Relaxed structures: Pm-3n W(110) on Pm-3n Nb3Au(110)

1 cell of W(110) on 1 of Nb3Au(110), with [001] along [001]; the film is strained by +3.3% and +3.3% in the plane and −2.3% along its normal. The learned potential PET-MAD placed the film on the substrate, for up to three pairs of terminations. DFT then relaxed up to 6 Å on each side of the interface, with the rest of the substrate held and the rest of the film rigid, and the same atoms of each slab alone.

The interface (Au8Nb24W32), relaxed in r2SCAN+rVV10:
64
Lattice="5.2034 0 0 0 7.3587 0 0 0 40.32" pbc="T T F"
Nb 2.609 1.033 6.581
Nb 0.011 2.635 6.58
Au 2.607 3.74 7.244
Au 0.004 7.292 7.246
Nb 0.004 4.543 8.156
Nb 2.604 6.494 8.154
Nb 1.306 1.84 9.097
Nb 3.909 1.84 9.094
Nb 2.606 4.645 9.945
Nb 0.001 6.391 9.95
Au 2.602 0 10.907
Au 0.004 3.677 10.908
Nb 0 0.92 11.816
Nb 2.602 2.76 11.816
Nb 1.301 5.519 12.736
Nb 3.902 5.519 12.736
Nb 2.602 0.92 13.656
Nb 0 2.76 13.656
Au 0 0 14.575
Au 2.602 3.679 14.575
Nb 5.191 4.585 15.5
Nb 2.59 6.453 15.5
Nb 3.874 1.801 16.412
Nb 1.272 1.88 16.413
Nb 2.561 4.615 17.34
Nb 5.163 6.425 17.34
Au 2.546 0.01 18.263
Au 5.147 3.672 18.263
Nb 5.153 0.907 19.215
Nb 2.551 2.776 19.215
Nb 1.253 5.516 20.128
Nb 3.855 5.525 20.128
W 2.556 0.957 21.01
W 5.157 2.726 21.01
W 5.158 0.013 21.868
W 2.557 3.67 21.868
W 5.159 4.579 22.742
W 2.557 6.462 22.742
W 1.254 1.842 23.606
W 3.856 1.842 23.606
W 2.557 4.6 24.472
W 5.158 6.442 24.472
W 2.557 0.002 25.343
W 5.158 3.682 25.343
W 5.157 0.91 26.224
W 2.557 2.772 26.222
W 1.258 5.523 27.08
W 3.856 5.519 27.083
W 2.557 0.913 27.94
W 5.159 2.771 27.939
W 5.16 0.001 28.823
W 2.555 3.682 28.821
W 5.156 4.58 29.711
W 2.556 6.462 29.712
W 1.256 1.842 30.552
W 3.858 1.841 30.554
W 2.558 4.551 31.417
W 5.157 6.49 31.419
W 2.553 0.048 32.38
W 5.165 3.631 32.38
W 5.15 1.016 33.084
W 2.563 2.661 33.082
W 1.263 5.516 33.763
W 3.867 5.521 33.758

The strained slab of Pm-3n W(110) alone (W32), relaxed in r2SCAN+rVV10:
32
Lattice="5.2034 0 0 0 7.3587 0 0 0 25.6" pbc="T T F"
W 2.573 1.303 6.531
W 5.174 2.394 6.532
W 2.565 3.734 7.12
W 5.167 7.322 7.119
W 5.165 4.58 7.977
W 2.562 6.477 7.976
W 1.26 1.85 8.954
W 3.862 1.848 8.954
W 2.561 4.601 9.704
W 5.163 6.456 9.705
W 2.562 0.002 10.611
W 5.163 3.696 10.611
W 5.162 0.917 11.491
W 2.562 2.78 11.49
W 1.263 5.53 12.347
W 3.861 5.526 12.351
W 2.562 0.921 13.208
W 5.164 2.778 13.206
W 5.165 0.008 14.091
W 2.56 3.689 14.089
W 5.161 4.587 14.979
W 2.561 6.469 14.979
W 1.261 1.849 15.819
W 3.863 1.848 15.821
W 2.563 4.558 16.685
W 5.162 6.497 16.687
W 2.558 0.055 17.647
W 5.17 3.638 17.648
W 5.155 1.023 18.352
W 2.568 2.668 18.35
W 1.268 5.523 19.031
W 3.872 5.529 19.026

The interface (Au8Nb24W32), relaxed in r2SCAN+rVV10:
64
Lattice="5.2034 0 0 0 7.3587 0 0 0 43.2" pbc="T T F"
Au 5.2 7.283 7.532
Nb 2.602 6.588 8.333
Nb 0.008 4.441 8.373
Nb 1.298 1.841 9.302
Nb 3.903 1.847 9.299
Nb 2.602 4.619 9.916
Nb 5.202 6.332 10.094
Au 0 3.682 11.091
Au 2.601 7.32 11.081
Nb 5.202 0.894 11.932
Nb 2.599 2.794 11.899
Nb 1.301 5.519 12.876
Nb 3.902 5.519 12.876
Nb 2.602 0.92 13.795
Nb 0 2.76 13.795
Au 0 0 14.715
Au 2.602 3.679 14.715
Nb 0 4.599 15.635
Nb 2.602 6.439 15.635
Nb 3.895 1.847 16.557
Nb 1.302 1.853 16.557
Nb 2.596 4.6 17.482
Nb 5.198 6.445 17.486
Au 5.196 3.701 18.407
Au 2.594 7.354 18.397
Nb 2.595 2.774 19.279
Nb 5.196 0.922 19.352
Nb 1.268 5.555 20.285
Nb 3.922 5.556 20.285
Nb 2.594 0.947 21.168
Nb 5.196 2.713 21.173
W 5.196 -0.001 22.044
Au 2.594 3.692 22.045
W 2.594 6.474 22.94
W 5.196 4.606 22.964
W 1.292 1.804 23.832
W 3.896 1.804 23.832
W 2.594 4.636 24.693
W 5.195 6.444 24.662
W 2.593 0.012 25.526
W 5.195 3.682 25.52
W 5.195 0.918 26.412
W 2.593 2.773 26.412
W 1.291 5.536 27.275
W 3.895 5.536 27.274
W 2.594 0.929 28.124
W 5.195 2.786 28.126
W 5.193 0.017 29.007
W 2.594 3.698 29.009
W 5.195 4.606 29.889
W 2.591 6.469 29.89
W 1.289 1.849 30.76
W 3.897 1.846 30.76
W 2.589 4.588 31.583
W 5.191 6.5 31.613
W 2.594 0.025 32.455
W 5.195 3.669 32.468
W 2.596 2.749 33.433
W 5.198 0.932 33.517
W 1.301 5.507 34.063
W 3.909 5.509 34.062
W 2.605 0.704 34.85
W 5.201 3.063 34.985
W 2.592 3.736 35.69

The strained slab of Pm-3n W(110) alone (W32), relaxed in r2SCAN+rVV10:
32
Lattice="5.2034 0 0 0 7.3587 0 0 0 26.88" pbc="T T F"
W 0.051 7.253 6.72
W 2.608 6.826 7.467
W 0.35 4.398 7.565
W 1.344 1.868 8.318
W 3.977 1.817 8.392
W 2.598 4.63 8.971
W 0.012 6.405 9.034
W 2.577 0.025 9.991
W 5.176 3.699 9.98
W 2.552 2.81 10.831
W 5.172 0.911 10.859
W 1.291 5.52 11.71
W 3.879 5.524 11.709
W 2.588 0.934 12.558
W 5.188 2.791 12.56
W 5.187 0.022 13.441
W 2.588 3.703 13.443
W 5.189 4.612 14.323
W 2.585 6.474 14.324
W 1.283 1.854 15.194
W 3.891 1.851 15.194
W 2.583 4.593 16.017
W 5.185 6.505 16.047
W 2.588 0.03 16.889
W 5.189 3.674 16.902
W 2.59 2.754 17.867
W 5.192 0.937 17.951
W 1.295 5.512 18.497
W 3.903 5.514 18.496
W 2.598 0.709 19.284
W 5.194 3.068 19.419
W 2.586 3.741 20.124

The interface (Au8Nb24W32), relaxed in r2SCAN+rVV10:
64
Lattice="5.2034 0 0 0 7.3587 0 0 0 40.96" pbc="T T F"
Au 5.2 7.283 6.59
Nb 0.008 4.441 7.431
Nb 2.602 6.588 7.391
Nb 1.298 1.841 8.36
Nb 3.903 1.847 8.357
Nb 2.602 4.619 8.974
Nb 5.202 6.332 9.152
Au 0 3.682 10.149
Au 2.601 7.32 10.139
Nb 5.202 0.894 10.989
Nb 2.599 2.794 10.957
Nb 1.301 5.519 11.934
Nb 3.902 5.519 11.934
Nb 2.602 0.92 12.853
Nb 0 2.76 12.853
Au 0 0 13.773
Au 2.602 3.679 13.773
Nb 0 4.599 14.693
Nb 2.602 6.439 14.693
Nb 1.304 1.857 15.604
Nb 3.897 1.855 15.599
Nb 2.605 4.607 16.52
Nb 5.202 6.475 16.555
Au 2.599 7.334 17.401
Au 0.004 3.71 17.531
Nb 2.607 2.732 18.229
Nb 5.202 0.955 18.503
Nb 1.266 5.603 19.36
Nb 3.934 5.608 19.356
Nb 2.597 0.82 20.059
Nb 0.007 2.665 20.493
Au 2.613 3.656 20.845
W 5.191 0.112 21.46
W 2.584 6.18 21.864
W 5.179 4.944 22.337
W 2.579 1.438 22.586
W 5.18 2.12 23.394
W 2.573 4.137 23.494
W 1.263 6.833 24.266
W 3.892 6.833 24.264
W 5.177 4.074 25.049
W 2.575 2.2 25.124
W 5.178 1.298 25.992
W 2.576 4.98 25.996
W 2.577 0.373 26.86
W 5.176 5.869 26.862
W 1.278 3.124 27.718
W 3.875 3.12 27.721
W 5.179 0.371 28.577
W 2.576 5.873 28.578
W 2.575 1.283 29.459
W 5.179 4.96 29.461
W 5.175 2.18 30.349
W 2.576 4.062 30.35
W 1.276 6.801 31.19
W 3.877 6.8 31.192
W 2.577 2.151 32.055
W 5.176 4.09 32.057
W 5.185 1.231 33.018
W 2.573 5.008 33.017
W 2.583 0.262 33.72
W 5.17 5.975 33.722
W 1.283 3.116 34.401
W 3.887 3.122 34.396
